Relaxed crystal structures

KNbSe2 (P63/mmc), relaxed in r2SCAN:
{"group": "P6_3/mmc", "cell": {"a": 3.613, "c": 16.233}, "sites": [["K", "2a", 0, 0, 0], ["Nb", "2b", 0, 0, 0.25], ["Se", "4f", "1/3", "2/3", 0.1501]]}

CsNbS2 (P63/mmc), relaxed in r2SCAN:
{"group": "P6_3/mmc", "cell": {"a": 3.531, "c": 16.783}, "sites": [["Cs", "2a", 0, 0, 0], ["Nb", "2b", 0, 0, 0.25], ["S", "4f", "1/3", "2/3", 0.1597]]}

CaMoAs2 (P63/mmc), relaxed in r2SCAN:
{"group": "P6_3/mmc", "cell": {"a": 3.603, "c": 14.379}, "sites": [["Ca", "2a", 0, 0, 0], ["Mo", "2b", 0, 0, 0.25], ["As", "4f", "1/3", "2/3", 0.1437]]}

CaWAs2 (P63/mmc), relaxed in r2SCAN:
{"group": "P6_3/mmc", "cell": {"a": 3.597, "c": 14.376}, "sites": [["Ca", "2a", 0, 0, 0], ["W", "2b", 0, 0, 0.25], ["As", "4f", "1/3", "2/3", 0.1435]]}

KNbTe2 (P63/mmc), relaxed in PBEsol:
{"group": "P6_3/mmc", "cell": {"a": 3.796, "c": 17.441}, "sites": [["K", "2a", 0, 0, 0], ["Nb", "2b", 0, 0, 0.25], ["Te", "4f", "1/3", "2/3", 0.1502]]}
